Relaxed structures: Cu10Sn3 with Au on 2 of 20 Cu sites

The cell and atoms relaxed within their starting symmetry. The learned potential PET-MAD chose the sites of any additives.

The crystal (Au2Cu18Sn6), relaxed in r2SCAN:
{"group": "P6_3/m", "cell": {"a": 7.383, "c": 7.912}, "sites": [["Au", "2b", 0, 0, 0], ["Cu", "2c", "1/3", "2/3", 0.25], ["Cu", "4f", "1/3", "2/3", 0.576], ["Cu", "12i", 0.0289, 0.3655, 0.0866], ["Sn", "6h", 0.0228, 0.3255, 0.75]]}
